Relaxed structures from a DFT study of Cl on O's site in amorphous In-Ga-Zn oxide (In:Ga:Zn = 4:2:3)

They can include metastable forms and reference structures, such as a clean host or a free molecule. Learned potentials proposed many of the starting structures, and made any amorphous part.

A periodic cell (ClGa16In32O95Zn24, charge +1), relaxed in r2SCAN:
168
Lattice="13.0345 0 0 0 13.0345 0 0 0 13.0345" pbc="T T T"
In 11.642 2.671 0.08
In 12.454 6.479 0.058
O 12.673 4.46 0.234
O 10.652 7.671 0.167
In 8.244 4.099 0.405
O 0.312 1.45 0.489
O 5.808 0.244 0.695
O 7.568 8.435 0.81
O 6.248 3.382 0.946
In 3.09 5.446 0.915
Zn 8.998 7.016 0.897
O 8.16 11.482 0.881
Ga 1.849 2.306 1.198
Zn 1.773 8.327 1.172
In 12.321 12.631 1.206
O 12.375 10.504 1.343
O 8.341 1.372 1.434
Zn 11.265 9.008 1.427
O 3.115 1.042 1.511
O 4.673 10.103 1.476
Ga 6.563 1.642 1.58
O 12.933 7.659 1.749
In 6.179 11.48 1.718
O 8.66 5.431 2.037
O 11.025 3.059 2.112
O 3.053 7.131 2.143
O 3.328 4.013 2.411
O 2.028 9.695 2.506
Zn 5.231 3.87 2.617
Zn 9.254 11.333 2.589
Zn 7.804 8.943 2.7
O 9.832 9.377 2.716
Ga 0.464 10.522 2.844
In 9.725 1.664 2.938
O 0.476 12.356 2.873
O 10.543 12.72 2.965
Zn 4.071 0.739 3.231
O 5.671 1.914 3.181
Cl 0.862 2.33 3.259
Zn 12.085 4.022 3.32
Zn 3.647 10.467 3.254
O 7.43 10.769 3.318
O 4.926 12.011 3.444
Ga 7.833 5.628 3.654
In 0.11 7.197 3.76
O 7.675 7.496 3.941
Ga 3.382 7.656 3.87
O 6.192 4.868 3.952
O 0.505 5.152 3.99
O 8.343 2.872 4.131
In 2.542 4.231 4.312
O 12.704 9.581 4.289
Zn 1.342 13.031 4.419
O 4.491 8.996 4.459
O 11.257 7.21 4.628
In 10.644 9.187 4.65
Zn 6.222 11.194 4.743
O 10.695 1.784 4.831
O 1.731 7.845 4.825
O 2.279 11.16 4.824
O 3.048 0.859 4.866
O 3.519 6.066 4.869
In 6.417 2.549 5.068
O 11.196 4.49 5.178
In 11.137 12.816 5.171
O 4.305 3.339 5.333
Ga 9.723 3.305 5.299
O 8.7 5.361 5.282
O 9.981 11.01 5.275
Ga 7.597 7.982 5.713
Ga 10.295 6.191 5.807
In 1.325 9.639 5.803
Zn 3.523 12.218 5.807
O 0.028 12.976 5.829
In 5.191 5.319 5.871
O 1.62 3.392 5.967
O 7.161 9.767 6.029
O 6.967 0.871 6.223
In 13.008 4.509 6.293
O 9.379 7.989 6.355
O 5.155 11.429 6.394
Zn 2.487 6.804 6.589
O 6.143 7.197 6.562
In 5.059 9.205 6.588
In 3.102 2.107 6.706
O 6.498 3.871 6.755
In 8.729 11.015 6.916
O 2.995 8.745 7.006
O 9.246 3.214 7.077
Zn 8.117 4.986 7.2
O 0.728 6.222 7.153
O 10.197 12.939 7.17
O 2.883 0.053 7.512
O 0.409 10.455 7.462
In 8.544 1.251 7.63
O 3.891 5.696 7.595
O 10.082 5.734 7.602
In 0.953 12.427 7.622
In 5.702 12.979 7.737
O 4.81 1.939 8.064
O 12.265 3.866 8.163
Ga 9.856 8.097 8.246
O 7.731 12.289 8.295
Ga 10.454 3.924 8.421
O 11.671 8.088 8.434
O 9.284 9.875 8.507
Ga 6.053 3.362 8.565
O 2.25 2.765 8.695
Ga 11.13 0.344 8.762
Zn 2.848 4.609 8.843
O 7.044 5.163 8.819
O 5.145 9.395 8.764
O 12.929 0.612 8.903
Zn 12.849 9.541 9.017
O 10.163 1.868 9.095
Zn 0.341 2.555 9.094
In 5.251 6.307 9.143
In 12.983 6.534 9.092
In 3.03 9.014 9.08
O 7.247 2.052 9.183
O 1.187 8.2 9.647
O 5.081 12.61 9.691
Zn 3.658 1.88 9.759
O 4.756 4.189 9.805
O 2.249 10.841 9.806
O 9.347 7.511 9.929
O 9.687 4.3 10.011
O 1.48 5.306 10.016
In 8.723 11.357 10.043
O 10.673 12.126 9.981
O 3.73 7.31 10.077
Ga 6.052 9.134 10.337
Ga 3.448 12.076 10.332
In 8.294 5.778 10.435
O 6.588 7.309 10.469
Zn 6.399 0.689 10.65
In 8.862 2.425 10.693
O 12.322 9.91 10.868
O 2.602 0.633 10.952
O 12.129 6.713 11.05
O 7.244 10.321 11.004
O 12.967 2.542 11.053
Zn 2.146 7.204 11.127
In 10.822 8.392 11.115
O 8.195 0.338 11.197
O 4.953 1.847 11.404
Zn 0.688 0.779 11.463
O 7.378 3.781 11.466
Zn 1.098 10.407 11.542
Ga 11.399 11.512 11.587
In 1.013 4.235 11.686
O 9.903 10.252 11.776
In 5.363 3.825 11.891
O 5.129 8.901 11.964
O 3.88 11.603 12.099
O 0.154 12.067 12.068
O 8.029 6.068 12.521
O 2.256 9.162 12.494
O 9.71 2.885 12.566
In 6.202 7.235 12.627
O 1.604 6.311 12.737
Zn 8.189 9.957 12.706
In 3.967 0.549 12.755
O 4.861 5.633 12.838
O 10.802 12.926 12.849
O 2.521 3.487 12.945
Ga 3.922 9.929 12.872
Zn 8.86 0.073 13.03

A periodic cell (ClGa16In32O95Zn24, charge +1), relaxed in HSE06:
168
Lattice="13.0345 0 0 0 13.0345 0 0 0 13.0345" pbc="T T T"
Zn 8.863 0.061 0.009
In 11.632 2.704 0.13
In 12.475 6.499 0.056
O 12.643 4.484 0.183
O 10.667 7.667 0.171
In 8.247 4.097 0.398
O 0.29 1.465 0.458
O 5.805 0.257 0.739
O 7.57 8.411 0.796
In 3.101 5.457 0.918
Zn 9.003 6.998 0.871
O 8.135 11.469 0.883
O 6.271 3.382 0.953
In 12.442 12.582 1.08
Ga 1.835 2.294 1.166
Zn 1.781 8.33 1.191
O 12.408 10.475 1.33
Zn 11.269 9 1.45
O 3.107 1.044 1.478
O 8.355 1.368 1.451
O 4.68 10.11 1.467
Ga 6.585 1.652 1.6
In 6.169 11.485 1.725
O 12.933 7.638 1.77
O 8.643 5.425 2.027
O 11.022 3.061 2.136
O 3.067 7.132 2.153
O 3.36 4.064 2.427
O 2.025 9.688 2.531
Zn 5.254 3.881 2.626
Zn 9.219 11.331 2.6
Zn 7.804 8.93 2.687
O 9.838 9.381 2.733
Ga 0.467 10.527 2.849
O 0.489 12.361 2.807
In 9.724 1.666 2.964
O 10.433 12.721 3.089
Zn 4.074 0.754 3.215
O 5.683 1.926 3.193
Cl 0.882 2.358 3.219
Zn 3.647 10.466 3.247
O 7.4 10.744 3.311
Zn 12.076 4.003 3.376
O 4.914 12.015 3.441
Ga 7.841 5.634 3.656
In 0.102 7.185 3.775
O 7.69 7.496 3.947
Ga 3.367 7.658 3.881
O 6.204 4.88 3.97
O 0.509 5.156 4.004
O 8.344 2.852 4.16
In 2.547 4.246 4.309
O 12.708 9.6 4.289
Zn 1.314 0.008 4.383
O 4.471 9.001 4.474
O 11.274 7.241 4.681
In 10.663 9.206 4.652
Zn 6.192 11.173 4.737
O 3.029 0.87 4.836
O 10.73 1.833 4.834
O 1.713 7.847 4.834
O 2.252 11.176 4.823
O 3.51 6.075 4.887
In 6.421 2.561 5.079
O 11.209 4.512 5.207
In 11.074 12.841 5.184
Ga 9.727 3.322 5.312
O 4.306 3.35 5.336
O 8.723 5.347 5.27
O 10 10.976 5.358
Ga 7.59 7.987 5.713
Ga 10.292 6.202 5.825
In 1.332 9.647 5.793
Zn 3.508 12.236 5.787
O 13.016 12.963 5.773
O 1.615 3.385 5.938
In 5.185 5.326 5.872
O 7.143 9.768 6.037
O 6.96 0.895 6.242
In 13.019 4.502 6.309
O 9.353 7.971 6.382
O 5.135 11.438 6.397
O 6.132 7.203 6.541
Zn 2.491 6.805 6.601
In 5.053 9.203 6.594
In 3.1 2.114 6.684
O 6.488 3.884 6.759
In 8.707 10.991 6.935
O 2.997 8.746 7.009
O 9.24 3.209 7.084
Zn 8.118 4.98 7.201
O 0.751 6.185 7.195
O 10.174 12.967 7.173
O 2.833 0.081 7.471
O 0.454 10.47 7.461
In 0.912 12.46 7.546
In 8.532 1.258 7.639
O 3.907 5.694 7.607
O 10.072 5.72 7.608
In 5.707 12.98 7.724
O 4.807 1.934 8.046
O 12.246 3.824 8.134
Ga 9.858 8.102 8.254
O 7.726 12.283 8.29
Ga 10.447 3.922 8.42
O 11.676 8.085 8.416
O 9.273 9.871 8.521
Ga 6.046 3.358 8.558
O 2.258 2.772 8.675
Ga 11.107 0.349 8.763
Zn 2.842 4.613 8.85
O 7.044 5.166 8.826
O 5.146 9.386 8.762
O 12.907 0.6 8.869
Zn 12.845 9.545 8.993
O 10.14 1.863 9.107
Zn 0.346 2.547 9.071
In 13.003 6.568 9.108
In 3.041 9.004 9.074
O 7.242 2.057 9.184
In 5.251 6.285 9.16
Zn 3.656 1.856 9.735
O 1.198 8.218 9.653
O 5.075 12.635 9.669
O 4.768 4.182 9.81
O 2.302 10.806 9.845
O 9.37 7.499 9.933
O 9.683 4.293 10.011
O 1.477 5.316 10.034
In 8.708 11.355 10.041
O 10.648 12.128 9.977
O 3.736 7.305 10.068
Ga 6.048 9.12 10.334
Ga 3.476 12.062 10.348
In 8.306 5.776 10.421
O 6.588 7.301 10.465
Zn 6.404 0.71 10.632
In 8.867 2.423 10.702
O 12.31 9.914 10.851
O 2.624 0.615 10.951
O 13.005 2.545 11.022
O 7.236 10.315 10.988
O 12.152 6.751 11.056
Zn 2.158 7.196 11.129
In 10.821 8.39 11.126
O 8.194 0.346 11.207
Zn 0.702 0.782 11.408
O 4.951 1.854 11.416
O 7.386 3.758 11.476
Zn 1.101 10.379 11.511
Ga 11.379 11.492 11.567
In 1.005 4.232 11.682
O 9.891 10.229 11.756
In 5.384 3.82 11.888
O 5.137 8.884 11.966
O 0.158 12.067 12.034
O 3.939 11.609 12.104
O 8.029 6.05 12.498
O 2.266 9.178 12.517
O 9.72 2.884 12.573
In 6.21 7.22 12.614
Zn 8.174 9.957 12.698
In 3.997 0.545 12.754
O 4.871 5.62 12.835
O 1.615 6.321 12.752
Ga 3.937 9.928 12.866
O 10.805 12.838 12.877
O 2.488 3.515 12.967

A periodic cell (Ga16In32O96Zn24), relaxed in r2SCAN:
168
Lattice="13.0345 0 0 0 13.0345 0 0 0 13.0345" pbc="T T T"
Zn 8.89 0.068 0.05
In 11.641 2.547 0.041
O 2.5 3.454 0.054
In 12.434 6.449 0.115
O 12.582 4.417 0.277
O 10.698 7.747 0.267
In 8.261 4.148 0.426
O 0.355 1.399 0.557
O 5.833 0.231 0.737
O 7.581 8.448 0.852
O 8.189 11.472 0.936
O 6.315 3.357 0.98
In 3.092 5.466 0.97
Zn 9.037 7.058 0.961
Zn 1.688 8.431 1.301
In 12.319 12.636 1.33
Ga 1.823 2.263 1.39
O 8.368 1.307 1.53
O 4.774 9.995 1.508
O 3.151 1.02 1.574
Ga 6.6 1.616 1.631
Zn 11.383 9.061 1.562
O 12.448 10.579 1.647
O 12.933 7.611 1.835
In 6.195 11.461 1.751
O 11.194 2.805 2.116
O 8.667 5.454 2.089
O 2.972 7.17 2.185
O 2.057 9.945 2.371
O 3.496 4.131 2.47
Zn 5.34 3.888 2.638
Zn 9.259 11.306 2.667
Zn 7.813 8.946 2.752
O 9.847 9.348 2.787
In 9.753 1.644 3.014
O 0.465 12.62 3.024
O 1.213 2.554 3.108
Zn 12.546 3.579 3.127
O 10.525 12.696 3.055
O 5.713 1.899 3.233
Ga 0.658 10.789 3.173
Zn 4.097 0.708 3.264
Zn 3.698 10.364 3.277
O 7.43 10.768 3.376
O 4.92 11.968 3.465
Ga 7.859 5.65 3.721
In 0.085 6.98 3.802
Ga 3.335 7.549 3.938
O 6.25 4.822 4.045
O 0.51 4.977 4.044
O 7.625 7.507 3.982
O 8.419 2.853 4.237
Zn 1.133 0.861 4.31
In 2.508 3.98 4.272
O 4.462 8.888 4.494
O 12.711 9.784 4.466
In 10.709 9.221 4.71
O 11.316 7.246 4.763
O 1.653 7.81 4.813
O 2.205 10.992 4.772
Zn 6.21 11.201 4.793
O 3.027 0.897 4.856
O 10.834 1.815 4.861
O 3.426 5.958 4.921
In 6.449 2.546 5.114
In 11.174 12.798 5.208
O 9.963 11.023 5.329
O 4.288 3.304 5.404
Ga 9.828 3.284 5.38
O 11.179 4.554 5.404
O 8.687 5.443 5.361
Zn 3.351 12.185 5.677
O 0.066 0.111 5.795
Ga 7.593 7.965 5.767
O 1.494 3.095 5.907
In 5.148 5.284 5.901
Ga 10.31 6.206 5.915
In 1.283 9.564 5.908
O 7.125 9.756 6.087
O 6.93 0.846 6.277
In 13.029 4.388 6.337
O 9.373 8.024 6.407
O 5.032 11.405 6.367
Zn 2.476 6.722 6.617
O 6.122 7.17 6.596
In 5.021 9.177 6.599
In 3.121 2.072 6.771
O 6.475 3.848 6.812
In 8.717 10.986 6.963
O 9.238 3.21 7.136
O 2.966 8.662 7.051
Zn 8.085 4.982 7.222
O 0.765 6.093 7.214
O 10.193 12.96 7.202
O 2.915 0.008 7.483
O 0.432 10.501 7.549
In 0.941 12.493 7.547
In 8.511 1.234 7.686
O 3.895 5.651 7.652
O 10 5.79 7.725
In 5.615 12.911 7.741
O 4.81 1.902 8.145
O 12.249 3.896 8.266
Ga 9.881 8.072 8.301
O 7.702 12.264 8.331
O 11.709 8.047 8.409
Ga 10.429 3.949 8.479
Ga 6.042 3.347 8.622
O 9.327 9.877 8.56
O 2.248 2.755 8.735
Ga 11.131 0.365 8.789
O 5.14 9.328 8.789
O 12.928 0.635 8.879
Zn 2.841 4.612 8.94
O 7.04 5.147 8.868
In 12.97 6.471 9.141
In 3.031 8.943 9.13
Zn 12.849 9.514 9.056
O 10.137 1.864 9.154
Zn 0.334 2.559 9.172
In 5.257 6.295 9.178
O 7.243 2.049 9.251
O 1.173 8.151 9.683
O 5.088 12.551 9.736
Zn 3.651 1.869 9.821
O 4.747 4.168 9.865
O 2.309 10.754 9.921
O 9.365 7.548 10.007
O 10.69 12.151 10.024
O 9.697 4.301 10.092
O 1.43 5.231 10.093
O 3.697 7.224 10.128
In 8.742 11.362 10.083
Ga 6.061 9.129 10.366
Ga 3.476 12.02 10.428
In 8.309 5.796 10.464
O 6.596 7.302 10.504
Zn 6.399 0.66 10.669
In 8.842 2.43 10.748
O 12.327 9.906 10.903
O 2.627 0.595 11.001
O 7.265 10.3 11.036
O 12.973 2.485 11.133
O 12.112 6.729 11.108
Zn 2.116 7.209 11.212
In 10.828 8.416 11.209
O 8.195 0.323 11.251
O 4.965 1.835 11.455
O 7.374 3.83 11.499
Zn 0.751 0.749 11.607
Zn 1.113 10.369 11.593
Ga 11.428 11.545 11.623
In 1.021 4.19 11.808
O 9.922 10.303 11.832
In 5.365 3.82 11.947
O 5.109 8.885 11.972
O 0.172 12.021 12.133
O 3.891 11.583 12.208
O 2.254 9.092 12.544
O 9.679 2.861 12.632
O 8.083 6.111 12.561
In 6.221 7.248 12.668
Zn 8.206 9.965 12.75
In 3.975 0.553 12.821
O 1.572 6.233 12.774
O 4.891 5.636 12.907
Ga 3.915 9.885 12.947
O 10.85 12.998 12.897

A periodic cell (ClGa16In32O95Zn24, charge -1), relaxed in r2SCAN:
168
Lattice="13.0345 0 0 0 13.0345 0 0 0 13.0345" pbc="T T T"
O 5.029 5.704 0.009
In 12.416 6.296 0.15
O 10.686 7.686 0.199
In 11.748 2.88 0.329
In 8.316 4.205 0.376
O 0.194 1.272 0.489
O 0.78 3.799 0.609
O 5.702 0.341 0.832
In 3.1 5.402 0.85
O 7.608 8.446 0.827
O 8.067 11.44 0.824
O 6.363 3.396 0.984
Zn 9.066 7.016 0.99
In 12.33 12.487 1.145
Zn 1.763 8.307 1.159
O 11.441 4.834 1.277
O 12.57 10.391 1.323
Ga 1.549 2.3 1.351
Zn 11.341 8.995 1.432
O 2.984 1.206 1.503
O 4.651 10.135 1.493
O 8.374 1.167 1.554
Ga 6.652 1.679 1.645
O 12.967 7.625 1.742
In 6.139 11.533 1.719
O 8.599 5.457 2.072
O 2.949 7.046 2.156
O 3.258 3.984 2.395
In 10.229 1.588 2.47
Zn 9.233 11.338 2.473
Zn 5.206 3.95 2.574
Zn 7.796 8.931 2.724
O 9.854 9.401 2.662
O 2.063 9.514 2.683
O 0.655 12.325 2.747
Ga 0.558 10.512 2.89
O 10.703 12.536 2.889
Zn 11.933 4.586 3.092
Zn 4.045 0.82 3.152
O 5.659 1.98 3.188
Zn 3.653 10.479 3.26
O 7.412 10.781 3.289
Cl 0.475 2.378 3.394
O 4.868 12.052 3.477
Ga 7.809 5.462 3.746
In 0.119 7.326 3.765
Ga 3.297 7.699 3.841
O 6.005 5.097 3.904
O 7.777 7.463 3.913
O 0.453 5.276 4.119
O 8.115 3.503 4.171
In 2.472 4.29 4.287
O 12.684 9.612 4.31
Zn 1.287 0.068 4.352
O 4.442 9.005 4.467
O 10.127 1.553 4.596
O 11.221 7.213 4.571
In 10.601 9.193 4.61
Zn 6.203 11.125 4.717
O 2.995 0.926 4.781
O 2.213 11.217 4.837
O 11.026 4.444 4.866
O 3.43 6.117 4.872
O 1.682 7.88 4.945
In 6.329 2.6 5.071
Ga 9.65 3.22 5.116
In 11.026 12.774 5.106
O 4.253 3.38 5.315
O 9.905 10.982 5.279
O 8.543 5.769 5.604
O 12.958 0.001 5.729
Ga 7.668 7.798 5.718
Zn 3.568 12.276 5.669
Ga 10.338 6.231 5.85
In 5.114 5.376 5.863
In 1.337 9.697 5.865
O 1.607 3.49 5.986
O 7.167 9.657 5.993
O 6.93 0.925 6.188
In 12.847 4.504 6.229
O 9.469 8.016 6.449
O 5.156 11.417 6.356
O 6.102 7.198 6.528
Zn 2.467 6.877 6.579
In 5.078 9.151 6.59
In 3.076 2.144 6.675
O 6.371 3.86 6.776
O 9.253 3.255 6.948
In 8.588 11.025 6.856
O 2.989 8.791 7.057
O 10.176 12.971 7.127
Zn 7.989 4.849 7.19
O 0.916 5.945 7.341
O 2.86 0.078 7.389
O 11.069 5.541 7.401
O 0.396 10.525 7.493
In 0.917 12.508 7.492
In 8.517 1.267 7.581
O 3.852 5.723 7.61
In 5.634 12.987 7.709
O 12.243 3.227 7.806
O 4.781 1.915 8.062
O 7.675 12.33 8.248
Ga 10.567 3.752 8.292
Ga 9.88 8.331 8.272
Zn 2.321 4.74 8.376
O 11.686 8.216 8.419
O 9.205 10.004 8.495
Ga 6.018 3.332 8.589
Ga 11.117 0.317 8.725
O 2.25 2.812 8.668
O 7.028 5.182 8.8
O 5.139 9.342 8.762
O 12.921 0.5 8.936
O 10.117 1.831 9.064
Zn 0.38 2.44 9.095
In 12.793 6.531 9.056
In 3.042 8.992 9.149
Zn 12.908 9.598 9.071
O 7.274 2.071 9.158
In 5.129 6.179 9.255
O 1.152 8.147 9.58
O 5.085 12.527 9.664
Zn 3.686 2.093 9.817
O 4.816 4.104 9.844
O 9.669 4.324 9.762
O 9.395 7.469 9.818
O 2.306 10.809 9.913
O 10.652 12.1 9.948
O 1.323 5.279 9.977
In 8.675 11.413 10.037
O 3.684 7.29 10.189
Ga 6.038 9.105 10.334
In 8.281 5.782 10.397
Ga 3.449 12.133 10.394
O 6.55 7.274 10.487
Zn 6.403 0.644 10.596
In 8.88 2.488 10.679
O 2.601 0.72 10.941
O 12.322 9.822 10.922
O 0.043 2.58 11.045
Zn 1.979 7.03 11.01
O 7.208 10.335 10.966
O 12.058 6.596 11.101
O 8.205 0.357 11.174
In 10.8 8.297 11.175
O 5.061 1.795 11.374
Zn 0.655 0.767 11.495
O 7.402 3.848 11.466
Ga 11.357 11.41 11.536
In 1.419 4.052 11.617
Zn 1.095 10.401 11.602
O 9.837 10.146 11.658
In 5.338 3.835 11.967
O 5.153 8.95 11.986
O 0.113 12.037 11.993
O 3.875 11.719 12.18
O 9.818 2.982 12.529
O 3.259 3.665 12.493
O 8.179 6.152 12.475
O 2.267 9.23 12.578
O 1.518 6.217 12.691
In 6.269 7.276 12.673
Zn 8.171 9.921 12.66
In 3.926 0.726 12.773
Ga 3.936 9.995 12.864
O 10.694 12.573 12.888
Zn 8.822 0.024 13.004

A periodic cell (ClGa16In32O95Zn24, charge -1), relaxed in HSE06:
168
Lattice="13.0345 0 0 0 13.0345 0 0 0 13.0345" pbc="T T T"
In 12.438 6.299 0.171
O 10.703 7.675 0.204
In 8.27 4.212 0.36
O 0.107 1.262 0.467
In 11.649 2.898 0.497
O 0.704 3.761 0.563
In 3.135 5.43 0.844
O 7.617 8.428 0.812
O 8.039 11.431 0.82
O 5.664 0.349 0.876
O 6.354 3.391 0.983
Zn 9.072 6.994 0.967
In 12.313 12.467 1.131
Zn 1.775 8.309 1.178
Ga 1.468 2.256 1.302
O 11.454 4.888 1.334
O 12.55 10.39 1.343
O 2.953 1.238 1.455
Zn 11.341 8.978 1.454
O 4.664 10.137 1.485
O 8.348 1.147 1.566
Ga 6.638 1.685 1.656
In 6.129 11.538 1.723
O 12.975 7.623 1.77
O 8.565 5.448 2.057
O 3.005 7.075 2.154
O 3.281 4.053 2.408
In 10.18 1.546 2.502
Zn 9.211 11.318 2.468
Zn 5.217 3.964 2.588
Zn 7.786 8.915 2.714
O 9.852 9.393 2.683
O 2.053 9.534 2.687
O 0.637 12.336 2.723
Ga 0.553 10.525 2.894
O 10.662 12.526 2.917
Zn 4.037 0.838 3.12
Zn 11.952 4.622 3.139
O 5.661 1.994 3.204
Zn 3.653 10.474 3.243
O 7.39 10.765 3.279
Cl 0.467 2.412 3.361
O 4.854 12.055 3.469
Ga 7.816 5.464 3.751
In 0.121 7.35 3.789
O 6.019 5.094 3.932
O 7.781 7.46 3.922
Ga 3.316 7.698 3.851
O 8.123 3.505 4.189
O 0.466 5.312 4.152
Zn 1.268 0.082 4.33
In 2.479 4.308 4.283
O 12.691 9.612 4.312
O 4.442 9.018 4.479
O 10.124 1.563 4.606
O 11.236 7.237 4.614
In 10.618 9.206 4.613
O 2.981 0.939 4.742
Zn 6.174 11.103 4.705
O 2.192 11.232 4.837
O 11.036 4.447 4.889
O 3.437 6.123 4.886
O 1.696 7.89 4.944
In 6.333 2.616 5.08
Ga 9.658 3.232 5.131
In 10.989 12.777 5.119
O 4.255 3.39 5.322
O 9.918 10.965 5.324
O 8.558 5.766 5.603
Zn 3.56 12.295 5.644
Ga 7.67 7.801 5.722
O 12.923 13.024 5.688
O 1.591 3.471 5.935
In 5.115 5.383 5.871
Ga 10.342 6.24 5.872
In 1.37 9.698 5.858
O 7.162 9.661 6.002
O 6.94 0.954 6.199
In 12.862 4.508 6.246
O 5.146 11.431 6.353
O 6.1 7.207 6.515
O 9.454 8.006 6.479
In 3.072 2.151 6.645
Zn 2.47 6.872 6.586
In 5.081 9.151 6.599
O 6.362 3.871 6.784
In 8.584 10.996 6.873
O 9.255 3.251 6.958
O 3.002 8.787 7.063
O 10.163 12.985 7.132
Zn 7.99 4.842 7.186
O 2.814 0.103 7.34
O 11.071 5.536 7.409
O 0.929 5.931 7.367
In 0.89 12.507 7.427
O 0.434 10.518 7.481
In 8.517 1.27 7.59
O 3.872 5.736 7.62
In 5.654 12.985 7.694
O 12.237 3.225 7.788
O 4.787 1.896 8.042
O 7.682 12.32 8.236
Ga 10.572 3.753 8.293
Ga 9.894 8.325 8.29
Zn 2.353 4.755 8.418
O 11.699 8.193 8.421
O 9.223 10 8.506
O 2.282 2.821 8.615
Ga 6.009 3.32 8.581
Ga 11.102 0.321 8.729
O 7.04 5.199 8.799
O 5.143 9.34 8.76
O 12.905 0.476 8.873
Zn 0.414 2.41 9.025
O 10.108 1.832 9.075
In 12.826 6.54 9.083
In 3.055 8.973 9.148
Zn 12.919 9.584 9.052
O 7.275 2.076 9.155
In 5.148 6.173 9.261
O 1.17 8.146 9.591
O 5.088 12.545 9.641
Zn 3.674 2.038 9.781
O 4.827 4.107 9.831
O 9.669 4.32 9.762
O 9.422 7.462 9.836
O 2.349 10.774 9.936
O 1.338 5.288 10.008
In 8.676 11.413 10.032
O 10.636 12.113 9.961
O 3.701 7.282 10.183
Ga 6.044 9.104 10.327
In 8.293 5.783 10.384
Ga 3.479 12.108 10.398
O 6.56 7.281 10.477
Zn 6.402 0.674 10.579
In 8.883 2.502 10.687
O 2.618 0.681 10.935
O 0.152 2.536 10.945
O 12.318 9.819 10.903
O 7.217 10.334 10.946
Zn 2.002 7.014 11.028
O 12.088 6.604 11.124
O 8.201 0.374 11.175
In 10.821 8.287 11.19
O 5.043 1.799 11.381
Zn 0.645 0.747 11.476
O 7.381 3.835 11.461
Ga 11.348 11.393 11.532
In 1.401 4.028 11.617
O 9.842 10.123 11.649
Zn 1.097 10.388 11.588
In 5.317 3.834 11.95
O 5.168 8.947 11.982
O 0.1 12.023 11.989
O 3.922 11.714 12.179
O 9.801 3.024 12.542
O 3.248 3.724 12.487
O 8.176 6.142 12.451
O 2.275 9.245 12.598
Zn 8.17 9.92 12.65
O 1.528 6.233 12.732
In 6.282 7.275 12.652
In 3.926 0.712 12.763
Ga 3.949 9.989 12.86
O 10.672 12.518 12.906
Zn 8.809 0.012 13.002
O 5.055 5.708 13.029
